Relaxed crystal structures

Ag2ZnSiSe2S2 (C2), relaxed in r2SCAN:
{"group": "C2", "cell": {"a": 13.388, "b": 5.379, "c": 5.405, "beta": 113.5}, "sites": [["Ag", "4c", 0.2501, 0, 0.2954], ["Zn", "2a", 0, 0.4987, 0], ["Si", "2b", 0, 0.0122, 0.5], ["Se", "4c", 0.1141, 0.7696, 0.8469], ["S", "4c", 0.1012, 0.2367, 0.3663]]}

Cu2ZnGeSe2S2 (C2), relaxed in r2SCAN:
{"group": "C2", "cell": {"a": 12.154, "b": 5.419, "c": 5.432, "beta": 116.18}, "sites": [["Cu", "4c", 0.2502, 0, 0.2806], ["Zn", "2a", 0, 0.4888, 0], ["Ge", "2b", 0, 0.012, 0.5], ["Se", "4c", 0.1314, 0.7583, 0.8752], ["S", "4c", 0.1248, 0.2453, 0.3814]]}
